Relaxed structures from a DFT study of Mo(OH)Cl4 adsorbed on Si-terminated Mo5Si3(110)

They can include metastable forms and reference structures, such as a clean host or a free molecule. Learned potentials proposed many of the starting structures, and made any amorphous part.

A slab (Cl4HMo31OSi24), relaxed in rev-vdW-DF2 with the first 21 atoms held:
61
Lattice="10.0396 0 0 -0.743 10.012 0 0 0 22.5" pbc="T T F"
Si 9.141 0.834 6
Si 7.344 2.503 6
Si 5.547 4.172 6
Si 3.75 5.84 6
Si 1.953 7.509 6
Si 0.156 9.178 6
Mo 6.842 0.161 7.01
Mo 1.4 1.508 7.01
Mo 3.248 3.498 7.01
Mo 7.846 4.845 7.01
Mo -0.346 6.835 7.01
Mo 4.251 8.183 7.01
Si 4.121 0.834 7.129
Si 0.527 4.172 7.129
Si 6.973 7.509 7.129
Mo 8.93 2.409 8.058
Mo 5.758 2.597 8.058
Mo 5.335 5.746 8.058
Mo 2.164 5.935 8.058
Mo 1.741 9.083 8.058
Mo 8.61 9.272 8.058
Mo 5.009 0.005 9.442
Si 0.8 0.845 9.402
Si 7.461 0.839 9.382
Mo 3.234 1.667 9.419
Mo 1.418 3.356 9.442
Si 3.868 4.175 9.386
Si 7.225 4.166 9.375
Mo -0.349 4.994 9.419
Mo 7.87 6.694 9.411
Si 0.317 7.508 9.38
Si 3.594 7.511 9.373
Mo 6.079 8.331 9.435
Mo 8.94 2.405 10.747
Mo 5.351 5.798 10.698
Mo 8.586 9.27 10.695
Mo 5.755 2.598 10.764
Mo 2.201 5.886 10.778
Mo 1.734 9.083 10.796
Si 4.029 0.893 11.728
Mo 7.895 4.862 11.71
Mo -0.329 6.831 11.721
Mo 4.355 8.136 11.746
Mo 6.809 0.124 11.791
Mo 3.284 3.506 11.808
Si 0.518 4.198 11.816
Si 7.051 7.468 11.814
Mo 1.345 1.592 11.85
Si 5.647 4.256 12.736
Si 9.043 0.758 12.757
Si 7.359 2.522 12.767
Si 3.847 5.839 12.823
Si 1.95 7.474 12.797
Si 0.075 9.133 12.809
Mo 2.919 0.23 13.888
Cl 4.771 9.365 13.897
Cl 3.733 2.636 14.177
Cl 0.994 1.699 14.397
O 2.013 8.036 14.439
H 2.767 7.803 15.023
Cl 3.374 0.247 16.207

A slab (Cl4HMo31OSi24), relaxed in rev-vdW-DF2 with the first 21 atoms held:
61
Lattice="10.0396 0 0 -0.743 10.012 0 0 0 22.5" pbc="T T F"
Si 9.141 0.834 6
Si 7.344 2.503 6
Si 5.547 4.172 6
Si 3.75 5.84 6
Si 1.953 7.509 6
Si 0.156 9.178 6
Mo 6.842 0.161 7.01
Mo 1.4 1.508 7.01
Mo 3.248 3.498 7.01
Mo 7.846 4.845 7.01
Mo -0.346 6.835 7.01
Mo 4.251 8.183 7.01
Si 4.121 0.834 7.129
Si 0.527 4.172 7.129
Si 6.973 7.509 7.129
Mo 8.93 2.409 8.058
Mo 5.758 2.597 8.058
Mo 5.335 5.746 8.058
Mo 2.164 5.935 8.058
Mo 1.741 9.083 8.058
Mo 8.61 9.272 8.058
Mo 5.017 0.012 9.418
Si 0.771 0.837 9.387
Si 7.469 0.842 9.381
Mo 3.237 1.667 9.419
Mo 1.423 3.35 9.444
Si 3.879 4.172 9.382
Si 7.219 4.167 9.373
Mo -0.354 4.99 9.41
Mo 7.853 6.69 9.409
Si 0.272 7.5 9.367
Si 3.624 7.514 9.401
Mo 6.089 8.344 9.44
Mo 8.97 2.409 10.722
Mo 5.333 5.78 10.716
Mo 1.702 9.056 10.699
Mo 5.755 2.592 10.766
Mo 2.189 5.9 10.771
Mo 8.575 9.294 10.77
Si 4.125 0.807 11.716
Mo 7.857 4.857 11.707
Mo -0.352 6.838 11.72
Mo 6.844 0.161 11.807
Mo 1.406 1.546 11.839
Mo 3.247 3.487 11.816
Si 0.487 4.227 11.797
Si 7.027 7.469 11.791
Mo 4.3 8.197 11.878
Si 9.131 0.921 12.78
Si 7.373 2.548 12.769
Si 5.589 4.199 12.766
Si 3.833 5.834 12.772
Si 1.882 7.46 12.782
Si 0.079 9.088 12.834
Cl 2.518 2.233 13.916
Mo 2.448 9.745 13.908
Cl 4.963 9.357 13.953
O 0.303 9.549 14.518
Cl 2.33 7.423 15.043
H 0.309 8.823 15.182
Cl 3.501 0.297 16.178

A slab (Cl4HMo31OSi24), relaxed in rev-vdW-DF2 with the first 21 atoms held:
61
Lattice="10.0396 0 0 -0.743 10.012 0 0 0 22.5" pbc="T T F"
Si 9.141 0.834 6
Si 7.344 2.503 6
Si 5.547 4.172 6
Si 3.75 5.84 6
Si 1.953 7.509 6
Si 0.156 9.178 6
Mo 6.842 0.161 7.01
Mo 1.4 1.508 7.01
Mo 3.248 3.498 7.01
Mo 7.846 4.845 7.01
Mo -0.346 6.835 7.01
Mo 4.251 8.183 7.01
Si 4.121 0.834 7.129
Si 0.527 4.172 7.129
Si 6.973 7.509 7.129
Mo 8.93 2.409 8.058
Mo 5.758 2.597 8.058
Mo 5.335 5.746 8.058
Mo 2.164 5.935 8.058
Mo 1.741 9.083 8.058
Mo 8.61 9.272 8.058
Mo 5.014 0.016 9.445
Si 0.779 0.831 9.375
Si 7.47 0.838 9.379
Mo 3.24 1.655 9.415
Mo 1.409 3.357 9.416
Si 3.866 4.16 9.371
Si 7.22 4.17 9.383
Mo -0.356 5.007 9.447
Mo 7.869 6.688 9.417
Si 0.283 7.512 9.396
Si 3.622 7.511 9.391
Mo 6.084 8.347 9.404
Mo 8.933 2.448 10.705
Mo 5.301 5.723 10.687
Mo 1.779 9.075 10.733
Mo 5.786 2.57 10.774
Mo 2.129 5.955 10.776
Mo 8.611 9.275 10.762
Mo 1.413 1.52 11.716
Mo 3.259 3.518 11.732
Si 6.947 7.54 11.679
Mo 6.84 0.171 11.806
Si 4.08 0.894 11.8
Si 0.583 4.137 11.813
Mo 7.887 4.865 11.831
Mo -0.373 6.812 11.842
Mo 4.255 8.218 11.852
Si 9.184 0.873 12.764
Si 7.445 2.514 12.761
Si 5.481 4.136 12.809
Si 3.734 5.775 12.84
Si 1.938 7.571 12.787
Si 0.171 9.214 12.766
O 8.349 6.072 13.529
Mo 6.142 6.435 13.871
Cl 5.401 8.929 13.915
H 8.727 5.7 14.354
Cl 6.193 4.141 15.018
Cl 3.878 6.29 15.057
Cl 6.99 7.041 15.99
